Relaxed structures from a DFT study of Bi on Ti's site in TiO2 (I41/amd)

They can include metastable forms and reference structures, such as a clean host or a free molecule. Learned potentials proposed many of the starting structures, and made any amorphous part.

A periodic cell (BiO108Ti53, charge +1), relaxed in HSE06:
162
Lattice="-3.7593 7.5187 9.5863 -7.5187 3.7593 -9.5863 -13.1577 -1.8797 4.7931" pbc="T T T"
Ti -9.388 3.788 -7.171
O -11.28 3.766 -6.773
O -7.516 3.761 -6.766
O -13.162 3.744 -5.216
O -9.395 3.752 -5.209
Ti -11.284 3.73 -4.818
Ti -15.038 3.759 -4.793
Ti -7.517 3.755 -4.785
O -18.776 1.889 -4.351
O -15.023 1.883 -4.369
O -11.271 1.867 -4.38
O -7.512 1.878 -4.373
O -3.756 1.883 -4.376
O -11.281 5.607 -4.404
O -7.524 5.637 -4.373
O -11.282 7.423 -2.885
O -11.281 3.74 -2.824
O -18.803 3.768 -2.806
O -15.05 3.762 -2.816
O -7.516 3.757 -2.815
Ti -18.796 1.907 -2.377
Ti -15.045 1.888 -2.396
Ti -11.27 1.855 -2.396
Ti -7.517 1.88 -2.395
Ti -3.763 1.882 -2.396
Ti -15.041 5.637 -2.395
Ti -11.275 5.565 -2.378
Ti -7.517 5.636 -2.396
O -16.918 1.887 -1.972
O -13.159 1.885 -1.984
O -9.398 1.876 -1.983
O -5.641 1.882 -1.977
O -16.919 5.637 -1.97
O -13.165 5.622 -1.97
O -9.395 5.62 -1.974
O -18.796 1.889 -0.409
O -15.039 1.899 -0.421
O -11.276 1.892 -0.429
O -7.523 1.879 -0.422
O -3.764 1.875 -0.417
O -18.8 5.638 -0.416
O -15.042 5.648 -0.415
O -7.518 5.643 -0.419
O -11.278 5.65 -0.428
O -11.278 9.4 -0.335
Ti -16.915 1.886 0.004
Ti -13.16 1.915 -0.027
Ti -9.399 1.885 -0.005
Ti -5.646 1.876 -0.003
Ti -1.893 1.878 -0.004
Ti -20.676 5.629 0
Ti -16.923 5.638 0.006
Ti -13.171 5.648 -0.005
Ti -9.389 5.638 0.001
Ti -13.254 9.402 0.097
O -13.157 0.034 0.387
O -9.408 0.003 0.416
O -5.659 0 0.422
O -1.9 0.007 0.439
O -16.917 3.762 0.423
O -13.155 3.776 0.418
O -9.399 3.762 0.417
O -5.65 3.757 0.41
O -16.931 7.515 0.43
O -13.174 7.515 0.443
O -9.378 7.511 0.44
O -16.92 1.88 1.977
O -13.16 1.899 1.968
O -9.397 1.88 1.971
O -5.648 1.88 1.973
O -1.866 1.886 1.983
O -20.657 5.634 1.975
O -16.915 5.637 1.984
O -13.151 5.638 1.99
O -9.414 5.63 1.983
O -5.642 5.635 1.974
O -16.923 9.399 1.985
O -13.173 9.401 2.013
O -9.383 9.399 2.013
Ti -9.398 0.003 2.396
Ti -5.648 0.006 2.397
Ti -13.156 0.073 2.416
Ti -9.407 3.749 2.395
Ti -16.919 3.756 2.396
Ti -13.155 3.777 2.406
Ti -5.668 3.758 2.378
Ti -20.604 7.515 2.379
Ti -16.893 7.509 2.397
Ti -13.144 7.501 2.417
Ti -9.405 7.489 2.409
O -15.043 0.018 2.821
O -11.274 0.023 2.822
O -7.522 0.011 2.817
O -3.761 3.742 2.781
O -18.796 3.755 2.816
O -15.037 3.76 2.815
O -11.279 3.753 2.818
O -7.529 3.764 2.807
O -18.779 7.521 2.825
O -15.032 7.514 2.819
O -11.276 7.523 2.822
O -7.526 7.504 2.811
O -22.462 7.519 2.886
O -13.157 -0.01 4.366
O -9.397 -0.007 4.375
O -5.649 3.737 4.351
O -16.916 3.752 4.374
O -13.155 3.756 4.373
O -9.397 3.754 4.373
O -20.646 7.521 4.405
O -16.905 7.511 4.381
O -13.151 7.508 4.383
O -9.395 7.507 4.383
Ti -3.764 3.669 4.694
Ti -11.269 0.003 4.797
Ti -7.523 3.749 4.791
Ti -18.794 3.757 4.786
Ti -15.04 3.753 4.781
Ti -11.276 3.756 4.794
Ti -18.769 7.523 4.819
Ti -15.032 7.512 4.794
Ti -11.273 7.52 4.806
Ti -7.519 7.53 4.798
Ti -22.467 7.522 4.893
O -3.763 5.638 5.129
O -15.027 1.875 5.205
O -11.273 1.877 5.215
O -7.514 1.877 5.213
O -18.791 5.635 5.21
O -15.027 5.631 5.205
O -11.276 5.635 5.214
O -7.51 5.637 5.221
O -15.043 3.756 6.766
O -11.274 3.759 6.769
O -7.542 3.755 6.766
O -18.805 7.52 6.774
O -15.034 7.512 6.768
O -11.28 7.517 6.772
O -7.539 7.523 6.766
Ti -15.009 1.885 7.178
Ti -11.269 1.887 7.193
Ti -18.826 5.628 7.172
Ti -15.021 5.624 7.17
Ti -11.297 5.635 7.181
Ti -7.593 5.636 7.171
Bi -3.76 5.638 7.19
O -13.15 1.894 7.604
O -13.158 5.631 7.597
O -9.419 5.639 7.619
O -16.92 5.653 7.574
O -5.736 5.64 7.68
O -15.031 1.858 9.147
O -18.805 5.658 9.149
O -15.035 5.655 9.144
O -11.296 5.635 9.169
O -7.554 5.637 9.2
Ti -16.922 5.734 9.49
Ti -9.435 5.64 9.615
Ti -13.168 5.651 9.592
O -13.17 3.758 10.016
O -16.916 5.734 11.494
O -13.143 5.645 11.558

A periodic cell (BiO108Ti53, charge -1), relaxed in HSE06:
162
Lattice="-3.7593 7.5187 9.5863 -7.5187 3.7593 -9.5863 -13.1577 -1.8797 4.7931" pbc="T T T"
Ti -9.39 3.771 -7.168
O -11.289 3.784 -6.799
O -7.507 3.755 -6.766
O -13.18 3.723 -5.228
O -9.386 3.732 -5.219
Ti -15.049 3.77 -4.792
Ti -11.291 3.761 -4.846
Ti -7.517 3.761 -4.789
O -11.291 5.548 -4.489
O -11.263 1.848 -4.391
O -15.002 1.902 -4.356
O -7.5 1.876 -4.374
O -3.745 1.883 -4.374
O -7.532 5.639 -4.371
O -18.766 1.896 -4.332
O -11.265 7.331 -3.008
O -11.272 3.729 -2.852
O -18.814 3.776 -2.804
O -15.067 3.78 -2.815
O -7.512 3.757 -2.817
Ti -18.787 1.897 -2.371
Ti -15.042 1.903 -2.398
Ti -11.261 1.865 -2.426
Ti -7.516 1.88 -2.402
Ti -3.76 1.879 -2.396
Ti -11.276 5.574 -2.446
Ti -7.521 5.64 -2.396
Ti -15.046 5.65 -2.387
O -16.917 1.913 -1.966
O -13.156 1.907 -2.014
O -9.39 1.873 -1.997
O -5.641 1.881 -1.978
O -16.926 5.638 -1.959
O -13.165 5.625 -1.98
O -9.394 5.611 -1.982
O -11.261 1.939 -0.452
O -18.792 1.898 -0.398
O -15.043 1.948 -0.429
O -7.528 1.886 -0.43
O -3.764 1.864 -0.417
O -18.809 5.635 -0.41
O -15.045 5.668 -0.414
O -11.274 5.685 -0.448
O -7.519 5.651 -0.42
Ti -13.15 1.914 -0.058
O -11.281 9.396 -0.099
Ti -16.907 1.89 0.007
Ti -9.405 1.886 -0.01
Ti -5.65 1.869 -0.005
Ti -1.875 1.869 -0.011
Ti -20.681 5.647 0.006
Ti -16.924 5.645 0.012
Ti -9.407 5.643 -0.004
Ti -5.641 5.636 -0.002
Ti -13.152 5.652 -0.012
Ti -13.212 9.393 0.117
Ti -9.399 9.399 0.119
O -13.156 0.114 0.288
O -9.428 0.007 0.416
O -5.708 0.005 0.431
O -1.915 0.005 0.444
O -16.924 3.768 0.432
O -13.147 3.818 0.414
O -9.395 3.771 0.412
O -5.658 3.754 0.4
O -16.977 7.501 0.454
O -13.192 7.516 0.466
O -9.355 7.508 0.463
O -13.157 1.93 1.936
O -16.919 1.881 1.98
O -9.398 1.888 1.961
O -5.673 1.879 1.968
O -1.829 1.88 1.971
O -20.649 5.634 1.984
O -16.91 5.63 1.999
O -13.132 5.646 2.001
O -9.432 5.628 1.984
O -5.635 5.627 1.975
O -16.945 9.396 2.016
O -13.209 9.403 2.07
O -9.334 9.399 2.073
Ti -9.41 0.008 2.389
Ti -5.663 0.004 2.4
Ti -13.156 0.088 2.351
Ti -5.657 3.749 2.373
Ti -16.918 3.756 2.404
Ti -13.152 3.789 2.394
Ti -9.402 3.76 2.392
Ti -20.612 7.516 2.448
Ti -16.903 7.501 2.428
Ti -13.145 7.508 2.434
Ti -9.387 7.501 2.423
O -3.761 3.694 2.722
O -15.041 0.027 2.808
O -11.277 0.049 2.815
O -7.54 0.029 2.817
O -18.795 3.752 2.819
O -15.034 3.764 2.813
O -11.277 3.75 2.822
O -7.536 3.776 2.806
O -15.029 7.501 2.82
O -11.265 7.536 2.83
O -7.52 7.467 2.824
O -18.767 7.512 2.854
O -22.369 7.505 3.01
O -13.156 -0.028 4.344
O -5.656 3.728 4.334
O -9.407 -0.008 4.375
O -16.914 3.74 4.376
O -13.152 3.755 4.374
O -9.396 3.76 4.374
O -16.886 7.503 4.393
O -13.139 7.497 4.391
O -9.385 7.497 4.399
O -20.586 7.531 4.491
Ti -3.761 3.76 4.676
Ti -11.285 0.003 4.796
Ti -15.035 3.753 4.783
Ti -11.278 3.759 4.794
Ti -7.523 3.766 4.792
Ti -18.799 7.531 4.848
Ti -15.042 7.522 4.794
Ti -11.272 7.516 4.806
Ti -7.508 7.513 4.806
O -3.758 5.641 4.894
O -15.016 1.866 5.189
O -11.279 1.877 5.214
O -7.511 1.888 5.213
O -18.77 5.626 5.221
O -15.016 5.62 5.197
O -11.274 5.633 5.214
O -7.491 5.637 5.245
O -15.056 3.746 6.758
O -11.27 3.758 6.767
O -7.569 3.758 6.774
O -18.822 7.529 6.801
O -15.02 7.51 6.768
O -11.284 7.515 6.775
O -7.546 7.522 6.78
Ti -15.02 1.867 7.165
Ti -11.28 1.883 7.197
Ti -18.809 5.63 7.17
Ti -15.027 5.626 7.154
Ti -11.308 5.633 7.194
Ti -7.607 5.636 7.237
Bi -3.771 5.65 7.191
O -16.922 5.69 7.518
O -13.147 1.913 7.604
O -13.166 5.613 7.587
O -9.449 5.638 7.652
O -5.854 5.618 7.804
O -15.027 1.835 9.125
O -18.803 5.674 9.144
O -15.036 5.672 9.122
O -11.338 5.628 9.175
O -7.633 5.637 9.3
Ti -16.912 5.693 9.471
Ti -13.172 5.633 9.6
Ti -9.433 5.63 9.646
O -13.205 3.754 10.037
O -16.897 5.853 11.37
O -13.145 5.646 11.569

A periodic cell (BiO108Ti53, charge +1), relaxed in DD-r2SCAN (16.6% exact exchange):
162
Lattice="-3.7584 7.5168 9.5413 -7.5168 3.7584 -9.5413 -13.1544 -1.8792 4.7706" pbc="T T T"
Ti -9.387 3.788 -7.137
O -11.278 3.766 -6.748
O -7.515 3.76 -6.741
O -13.159 3.745 -5.184
O -9.394 3.753 -5.177
Ti -11.282 3.729 -4.794
Ti -15.035 3.759 -4.77
Ti -7.516 3.755 -4.762
O -15.02 1.883 -4.356
O -11.269 1.867 -4.366
O -7.511 1.878 -4.359
O -3.755 1.883 -4.362
O -11.279 5.607 -4.388
O -7.522 5.637 -4.359
O -18.772 1.889 -4.337
O -11.278 7.425 -2.863
O -11.278 3.739 -2.804
O -18.799 3.768 -2.786
O -15.046 3.761 -2.796
O -7.514 3.757 -2.795
Ti -18.792 1.907 -2.365
Ti -15.041 1.888 -2.385
Ti -11.268 1.855 -2.385
Ti -7.515 1.88 -2.384
Ti -3.763 1.883 -2.385
Ti -15.038 5.637 -2.384
Ti -11.273 5.566 -2.369
Ti -7.516 5.636 -2.385
O -16.914 1.888 -1.969
O -13.156 1.885 -1.981
O -9.396 1.877 -1.98
O -5.64 1.882 -1.974
O -16.915 5.636 -1.968
O -13.161 5.623 -1.969
O -9.393 5.619 -1.972
O -18.792 1.89 -0.4
O -15.035 1.898 -0.412
O -11.274 1.892 -0.42
O -7.521 1.879 -0.413
O -3.763 1.876 -0.408
O -18.796 5.638 -0.407
O -15.038 5.647 -0.406
O -11.275 5.65 -0.419
O -7.516 5.642 -0.41
O -11.276 9.399 -0.326
Ti -16.911 1.885 0.004
Ti -13.157 1.915 -0.026
Ti -9.397 1.884 -0.004
Ti -5.644 1.876 -0.003
Ti -1.891 1.878 -0.004
Ti -20.671 5.629 0.001
Ti -16.919 5.638 0.005
Ti -13.167 5.648 -0.005
Ti -9.388 5.637 0.001
Ti -13.249 9.401 0.097
O -13.154 0.034 0.38
O -9.407 0.004 0.407
O -5.657 0.001 0.413
O -1.899 0.008 0.43
O -16.913 3.762 0.414
O -13.152 3.776 0.409
O -9.397 3.761 0.408
O -5.649 3.757 0.401
O -16.926 7.515 0.421
O -13.171 7.514 0.434
O -9.376 7.511 0.431
O -16.916 1.881 1.975
O -13.157 1.9 1.965
O -9.395 1.88 1.969
O -5.647 1.88 1.971
O -1.866 1.886 1.98
O -20.654 5.634 1.973
O -16.911 5.637 1.981
O -13.147 5.638 1.987
O -9.412 5.63 1.981
O -5.64 5.635 1.971
O -16.919 9.397 1.983
O -13.17 9.399 2.011
O -9.38 9.397 2.011
Ti -9.396 0.003 2.385
Ti -5.647 0.007 2.386
Ti -13.153 0.072 2.403
Ti -9.405 3.749 2.383
Ti -16.915 3.756 2.385
Ti -13.152 3.777 2.395
Ti -5.666 3.758 2.366
Ti -20.601 7.514 2.37
Ti -16.889 7.509 2.386
Ti -13.141 7.5 2.406
Ti -9.403 7.488 2.399
O -15.039 0.019 2.8
O -11.272 0.023 2.801
O -7.52 0.012 2.797
O -3.76 3.742 2.761
O -18.791 3.755 2.796
O -15.033 3.76 2.795
O -11.277 3.753 2.798
O -7.527 3.765 2.787
O -18.774 7.519 2.805
O -15.028 7.513 2.799
O -11.273 7.523 2.802
O -7.524 7.502 2.792
O -22.46 7.519 2.864
O -5.648 3.737 4.338
O -13.154 -0.01 4.353
O -9.395 -0.006 4.361
O -16.912 3.752 4.36
O -13.152 3.757 4.36
O -9.395 3.754 4.359
O -20.642 7.52 4.389
O -16.901 7.51 4.367
O -13.148 7.506 4.369
O -9.393 7.506 4.369
Ti -3.763 3.67 4.672
Ti -11.267 0.004 4.774
Ti -7.521 3.75 4.768
Ti -18.789 3.757 4.763
Ti -15.037 3.753 4.758
Ti -11.273 3.756 4.771
Ti -18.764 7.523 4.795
Ti -15.028 7.51 4.771
Ti -11.27 7.52 4.784
Ti -7.517 7.528 4.775
Ti -22.463 7.521 4.871
O -3.762 5.638 5.097
O -15.023 1.876 5.173
O -11.272 1.878 5.184
O -7.512 1.878 5.181
O -18.787 5.635 5.178
O -15.024 5.63 5.173
O -11.274 5.635 5.183
O -7.507 5.636 5.19
O -15.041 3.756 6.74
O -11.271 3.759 6.744
O -7.541 3.755 6.741
O -18.8 7.519 6.749
O -15.031 7.511 6.743
O -11.278 7.516 6.748
O -7.536 7.521 6.742
Ti -15.005 1.885 7.144
Ti -18.822 5.627 7.138
Ti -15.017 5.623 7.136
Ti -11.295 5.635 7.148
Ti -7.59 5.635 7.139
Ti -11.266 1.887 7.159
Bi -3.759 5.638 7.157
O -16.917 5.652 7.532
O -13.148 1.895 7.562
O -13.156 5.63 7.556
O -9.417 5.639 7.577
O -5.731 5.638 7.635
O -15.028 1.859 9.111
O -11.293 5.634 9.133
O -18.8 5.657 9.113
O -15.032 5.653 9.109
O -7.552 5.637 9.162
Ti -16.918 5.732 9.446
Ti -13.166 5.649 9.547
Ti -9.433 5.639 9.569
O -13.167 3.758 9.961
O -16.914 5.731 11.449
O -13.14 5.644 11.511

A periodic cell (BiO108Ti53, charge -1), relaxed in DD-r2SCAN (16.6% exact exchange):
162
Lattice="-3.7584 7.5168 9.5413 -7.5168 3.7584 -9.5413 -13.1544 -1.8792 4.7706" pbc="T T T"
Ti -9.386 3.768 -7.135
O -11.285 3.783 -6.775
O -7.504 3.747 -6.742
O -13.174 3.72 -5.196
O -9.383 3.732 -5.187
Ti -15.043 3.767 -4.77
Ti -11.286 3.756 -4.823
Ti -7.513 3.757 -4.766
O -11.288 5.548 -4.472
O -11.258 1.846 -4.379
O -7.496 1.874 -4.36
O -3.743 1.88 -4.361
O -7.527 5.635 -4.358
O -18.759 1.892 -4.319
O -14.996 1.898 -4.344
O -11.254 7.333 -2.986
O -11.268 3.726 -2.834
O -18.811 3.772 -2.785
O -15.059 3.776 -2.796
O -7.507 3.754 -2.798
Ti -18.78 1.894 -2.36
Ti -15.036 1.9 -2.387
Ti -11.257 1.863 -2.415
Ti -7.512 1.877 -2.391
Ti -3.757 1.877 -2.385
Ti -15.04 5.646 -2.377
Ti -11.271 5.574 -2.436
Ti -7.517 5.637 -2.385
O -16.91 1.913 -1.964
O -13.15 1.904 -2.012
O -9.386 1.872 -1.994
O -5.637 1.877 -1.976
O -16.92 5.631 -1.957
O -13.159 5.625 -1.979
O -9.389 5.606 -1.98
O -18.785 1.896 -0.39
O -15.036 1.945 -0.421
O -11.257 1.935 -0.443
O -7.523 1.884 -0.421
O -3.76 1.863 -0.408
O -18.802 5.632 -0.402
O -7.515 5.647 -0.411
O -15.039 5.664 -0.406
O -11.269 5.684 -0.44
Ti -13.144 1.914 -0.058
O -11.277 9.391 -0.091
Ti -16.901 1.886 0.006
Ti -9.4 1.883 -0.01
Ti -5.645 1.866 -0.005
Ti -1.871 1.864 -0.012
Ti -20.674 5.644 0.006
Ti -16.918 5.64 0.011
Ti -9.403 5.64 -0.004
Ti -5.637 5.633 -0.003
Ti -13.146 5.651 -0.012
Ti -13.207 9.388 0.116
Ti -9.392 9.394 0.117
O -13.153 0.11 0.282
O -9.423 0.005 0.408
O -5.704 0.002 0.422
O -1.913 0.002 0.435
O -16.918 3.764 0.422
O -13.142 3.815 0.403
O -9.391 3.768 0.403
O -5.655 3.751 0.391
O -16.969 7.498 0.444
O -13.188 7.512 0.457
O -9.348 7.504 0.454
O -13.153 1.928 1.932
O -16.912 1.878 1.977
O -9.39 1.886 1.958
O -5.672 1.876 1.965
O -1.824 1.877 1.968
O -20.641 5.63 1.981
O -16.906 5.627 1.995
O -13.125 5.643 1.997
O -9.43 5.625 1.981
O -5.627 5.624 1.972
O -16.939 9.391 2.014
O -13.207 9.398 2.068
O -9.326 9.394 2.071
Ti -13.15 0.085 2.338
Ti -9.405 0.006 2.378
Ti -5.659 0.002 2.388
Ti -5.653 3.746 2.361
Ti -16.911 3.753 2.392
Ti -13.146 3.786 2.382
Ti -9.397 3.757 2.38
Ti -20.608 7.512 2.437
Ti -16.898 7.498 2.416
Ti -13.14 7.504 2.423
Ti -9.382 7.497 2.412
O -3.757 3.687 2.701
O -15.034 0.022 2.787
O -7.535 0.025 2.797
O -11.272 0.051 2.795
O -18.788 3.748 2.799
O -11.272 3.745 2.801
O -15.028 3.762 2.792
O -7.531 3.776 2.786
O -18.76 7.508 2.835
O -15.024 7.494 2.801
O -11.261 7.536 2.81
O -7.515 7.46 2.804
O -22.367 7.494 2.987
O -13.151 -0.032 4.33
O -5.651 3.725 4.321
O -9.403 -0.011 4.362
O -16.908 3.737 4.361
O -13.147 3.752 4.359
O -9.392 3.757 4.36
O -16.881 7.499 4.38
O -13.134 7.493 4.378
O -9.38 7.492 4.386
O -20.583 7.529 4.474
Ti -3.757 3.753 4.654
Ti -11.281 0 4.773
Ti -15.029 3.748 4.759
Ti -11.272 3.755 4.771
Ti -7.517 3.763 4.77
Ti -18.79 7.527 4.824
Ti -15.034 7.517 4.771
Ti -11.266 7.512 4.783
Ti -7.503 7.508 4.784
O -3.754 5.639 4.863
O -15.009 1.863 5.157
O -11.274 1.874 5.183
O -7.507 1.885 5.181
O -18.766 5.624 5.188
O -15.01 5.617 5.165
O -11.269 5.629 5.183
O -7.485 5.633 5.213
O -15.053 3.743 6.733
O -11.263 3.755 6.741
O -7.569 3.755 6.747
O -15.012 7.507 6.742
O -18.817 7.526 6.776
O -11.28 7.511 6.75
O -7.54 7.517 6.756
Ti -15.014 1.865 7.13
Ti -18.802 5.626 7.136
Ti -15.022 5.623 7.12
Ti -11.275 1.88 7.162
Ti -11.303 5.629 7.161
Ti -7.602 5.633 7.205
Bi -3.769 5.648 7.156
O -13.161 5.607 7.546
O -16.915 5.69 7.475
O -13.142 1.913 7.561
O -9.446 5.635 7.611
O -5.848 5.607 7.76
O -15.022 1.831 9.088
O -11.332 5.624 9.139
O -18.795 5.67 9.108
O -15.03 5.671 9.085
O -7.627 5.635 9.26
Ti -16.905 5.69 9.426
Ti -13.168 5.629 9.555
Ti -9.431 5.626 9.6
O -13.201 3.752 9.982
O -16.883 5.848 11.324
O -13.143 5.642 11.522

A periodic cell (BiO108Ti53, charge +1), relaxed in r2SCAN:
162
Lattice="-3.7774 7.5549 9.5809 -7.5549 3.7774 -9.5809 -13.221 -1.8887 4.7904" pbc="T T T"
Ti -9.433 3.807 -7.165
O -11.335 3.785 -6.78
O -7.553 3.78 -6.772
O -13.226 3.762 -5.202
O -9.441 3.771 -5.194
Ti -11.339 3.748 -4.815
Ti -15.111 3.778 -4.79
Ti -7.554 3.774 -4.781
O -18.864 1.899 -4.356
O -15.095 1.893 -4.377
O -11.325 1.876 -4.388
O -7.547 1.887 -4.381
O -3.774 1.893 -4.384
O -11.336 5.634 -4.411
O -7.56 5.665 -4.381
O -11.335 7.456 -2.881
O -18.895 3.788 -2.793
O -15.124 3.781 -2.804
O -11.336 3.757 -2.813
O -7.552 3.776 -2.803
Ti -18.887 1.917 -2.374
Ti -15.117 1.897 -2.395
Ti -11.324 1.863 -2.395
Ti -7.552 1.89 -2.394
Ti -3.781 1.891 -2.395
Ti -11.33 5.592 -2.377
Ti -15.113 5.665 -2.393
Ti -7.553 5.664 -2.395
O -17 1.897 -1.981
O -13.223 1.896 -1.994
O -9.443 1.886 -1.993
O -5.668 1.892 -1.986
O -9.44 5.646 -1.983
O -17 5.664 -1.979
O -13.229 5.65 -1.98
O -18.886 1.9 -0.397
O -15.111 1.909 -0.411
O -11.33 1.902 -0.419
O -7.559 1.888 -0.412
O -3.782 1.884 -0.406
O -18.891 5.666 -0.405
O -15.114 5.676 -0.404
O -11.332 5.681 -0.418
O -7.554 5.67 -0.408
O -11.333 9.447 -0.315
Ti -16.997 1.896 0.004
Ti -13.224 1.926 -0.028
Ti -9.445 1.895 -0.005
Ti -5.674 1.886 -0.003
Ti -1.902 1.888 -0.003
Ti -20.777 5.657 0
Ti -17.005 5.667 0.006
Ti -13.235 5.678 -0.005
Ti -9.435 5.667 0.001
Ti -13.318 9.449 0.101
O -13.22 0.036 0.376
O -9.454 0.004 0.405
O -5.687 0.001 0.412
O -1.91 0.008 0.43
O -16.999 3.781 0.413
O -13.217 3.796 0.408
O -9.445 3.78 0.406
O -5.678 3.776 0.398
O -9.421 7.548 0.431
O -17.012 7.552 0.42
O -13.239 7.552 0.434
O -17.002 1.89 1.987
O -13.224 1.91 1.976
O -9.442 1.89 1.98
O -5.675 1.889 1.982
O -1.875 1.896 1.992
O -20.757 5.662 1.985
O -16.997 5.665 1.994
O -13.214 5.666 2
O -9.462 5.658 1.993
O -5.67 5.663 1.982
O -17.006 9.445 1.995
O -13.235 9.447 2.026
O -9.43 9.445 2.026
Ti -9.443 0.003 2.394
Ti -5.675 0.007 2.396
Ti -13.219 0.075 2.415
Ti -17 3.774 2.395
Ti -13.218 3.796 2.405
Ti -9.452 3.767 2.393
Ti -5.696 3.776 2.375
Ti -16.974 7.546 2.396
Ti -13.206 7.537 2.417
Ti -9.45 7.524 2.409
Ti -20.702 7.551 2.378
O -15.116 0.02 2.809
O -11.329 0.026 2.81
O -7.559 0.013 2.805
O -18.886 3.774 2.804
O -15.11 3.779 2.803
O -11.334 3.771 2.807
O -7.566 3.785 2.794
O -3.779 3.764 2.765
O -7.563 7.541 2.799
O -18.868 7.558 2.814
O -15.104 7.552 2.808
O -11.33 7.561 2.811
O -22.566 7.558 2.882
O -13.22 -0.014 4.374
O -9.443 -0.006 4.383
O -16.998 3.769 4.382
O -13.219 3.775 4.381
O -9.443 3.773 4.38
O -5.677 3.754 4.358
O -16.986 7.547 4.389
O -13.214 7.543 4.392
O -9.44 7.542 4.391
O -20.744 7.558 4.413
Ti -3.783 3.688 4.687
Ti -11.324 0.004 4.795
Ti -18.885 3.776 4.782
Ti -15.113 3.772 4.777
Ti -11.33 3.775 4.791
Ti -7.559 3.768 4.788
Ti -15.104 7.549 4.791
Ti -18.859 7.561 4.816
Ti -11.327 7.558 4.805
Ti -7.555 7.568 4.795
Ti -22.576 7.56 4.895
O -3.781 5.666 5.106
O -15.097 1.885 5.191
O -11.328 1.887 5.202
O -7.549 1.887 5.199
O -18.881 5.663 5.196
O -15.099 5.658 5.19
O -11.331 5.663 5.201
O -7.542 5.665 5.208
O -15.116 3.775 6.771
O -11.327 3.778 6.776
O -7.581 3.773 6.772
O -15.108 7.549 6.774
O -18.895 7.557 6.781
O -11.335 7.554 6.779
O -7.576 7.56 6.773
Ti -15.08 1.895 7.173
Ti -11.322 1.897 7.189
Ti -18.918 5.655 7.166
Ti -15.093 5.651 7.165
Ti -11.352 5.663 7.177
Ti -7.631 5.663 7.167
Bi -3.778 5.666 7.186
O -13.213 1.906 7.589
O -17.002 5.679 7.556
O -13.222 5.658 7.582
O -9.466 5.669 7.606
O -5.767 5.667 7.673
O -15.107 5.683 9.148
O -15.103 1.866 9.151
O -18.896 5.687 9.152
O -11.351 5.662 9.174
O -7.592 5.665 9.206
Ti -17.004 5.763 9.481
Ti -13.233 5.679 9.587
Ti -9.482 5.668 9.61
O -13.237 3.777 10
O -17 5.767 11.491
O -13.205 5.673 11.562
